Relaxed structures from a DFT study of the aqueous cleavage of the B-O bond of B(OH)F-OSi(OH)3 (a cluster model of borosilicate glass) by HF; 3 further explicit waters

They can include metastable forms and fragments. Learned potentials proposed many of the starting structures.

The reactants' complex (1 B, 2 F, 11 H, 8 O and 1 Si atoms, singlet), relaxed in B3LYP-D4 in a continuum of water:
23
pbc="F F F"
O 1.19 -1.682 0.493
Si 1.729 -0.157 0.344
O 3.352 -0.16 0.202
O 1.129 0.609 -0.968
O 1.317 0.759 1.639
B 0.369 0.999 2.583
O -0.778 0.329 2.793
F 0.62 2.038 3.422
F -1.324 -1.59 1.145
O -2.146 -0.393 -0.778
O -1.231 1.991 -0.356
O -0.352 -0.938 -2.672
H 0.23 -1.786 0.735
H 3.887 -0.53 0.921
H 0.696 0.058 -1.665
H -0.983 -0.426 2.175
H -1.891 0.581 -0.606
H -1.56 -0.673 -1.541
H -0.08 -1.866 -2.768
H -0.311 1.748 -0.603
H -1.505 2.665 -0.998
H -1.816 -0.946 0.076
H -0.543 -0.628 -3.572

The products' complex (1 B, 2 F, 11 H, 8 O and 1 Si atoms, singlet), relaxed in B3LYP-D4 in a continuum of water:
23
pbc="F F F"
O -0.561 3.515 0.673
Si -0.471 1.891 0.627
O -0.629 1.339 -0.909
O 1.074 1.494 1.063
O -1.575 1.231 1.617
B -1.133 -2.096 0.181
O -1.353 -1.407 1.429
F -1.909 -3.283 0.067
F -1.58 -1.209 -0.873
O 1.661 0.61 -2.369
O 0.283 -2.429 0.007
O 2.04 -0.646 -0.158
H -1.416 3.952 0.541
H -1.021 0.442 -1.002
H 1.392 1.721 1.951
H -0.909 -1.837 2.174
H -1.571 0.231 1.625
H 1.413 0.085 -3.147
H 0.822 1.005 -2.041
H 1.3 -1.393 -0.084
H 0.421 -3.077 -0.701
H 1.75 0.112 0.431
H 1.972 -0.25 -1.102

An intermediate (1 B, 2 F, 11 H, 8 O and 1 Si atoms, singlet), relaxed in B3LYP-D4 in a continuum of water:
23
pbc="F F F"
O -0.794 1.965 1.369
Si -1.564 0.825 0.496
O -3.151 0.866 0.902
O -1.524 1.125 -1.127
O -0.851 -0.595 0.739
B -0.68 -1.866 0.115
O 0.538 -1.857 -0.808
F -0.431 -2.859 1.079
F -1.772 -2.237 -0.694
O 2.612 -0.804 0.285
O 0.08 -0.313 -2.823
O 1.921 1.622 1.457
H 0.19 1.893 1.425
H -3.392 0.837 1.84
H -1.945 1.93 -1.465
H 1.368 -1.462 -0.354
H 2.991 -1.358 0.986
H 2.376 0.049 0.723
H -0.548 0.281 -2.347
H 2.241 1.649 2.374
H -0.441 -0.73 -3.528
H 0.381 -1.305 -1.653
H 2.393 2.344 1.01

An intermediate (1 B, 2 F, 11 H, 8 O and 1 Si atoms, singlet), relaxed in B3LYP-D4 in a continuum of water:
23
pbc="F F F"
O 0.829 -2.055 0.016
Si 1.382 -0.838 -0.923
O 0.545 -0.718 -2.343
O 2.915 -1.223 -1.358
O 1.22 0.608 -0.26
B 1.202 1.372 0.951
O 0.023 2.246 0.922
F 2.386 2.148 1.087
F 1.143 0.514 2.116
O -1.066 -1.121 1.778
O -1.947 0.421 -2.096
O -2.041 0.9 0.415
H 0.081 -1.861 0.626
H 0.567 -1.469 -2.956
H 3.533 -1.507 -0.668
H -0.059 2.787 1.722
H -0.384 -0.608 2.257
H -1.553 -1.631 2.445
H -2.03 0.684 -0.593
H -2.622 -0.207 -2.396
H -1.079 -0.018 -2.268
H -1.822 0.054 0.914
H -1.22 1.522 0.613

An intermediate (1 B, 2 F, 11 H, 8 O and 1 Si atoms, singlet), relaxed in B3LYP-D4 in a continuum of water:
23
pbc="F F F"
O -1.573 1.702 0.314
Si -0.154 1.471 1.058
O -0.196 0.464 2.332
O 0.371 2.938 1.495
O 0.913 0.727 -0.027
B 1.104 0.991 -1.554
O 0.382 0.021 -2.318
F 2.489 0.939 -1.768
F 0.603 2.277 -1.776
O -0.906 -1.971 1.244
O 1.687 -1.55 0.607
O -1.906 -0.669 -0.977
H -1.908 0.919 -0.192
H -0.498 -0.458 2.147
H 1.168 3.029 2.039
H 0.902 -0.78 -2.477
H 1.289 -0.238 0.244
H -1.415 -2.698 1.632
H -1.394 -1.681 0.436
H 0.819 -1.969 0.832
H 2.022 -2.025 -0.17
H -2.657 -0.924 -1.533
H -1.142 -0.515 -1.589
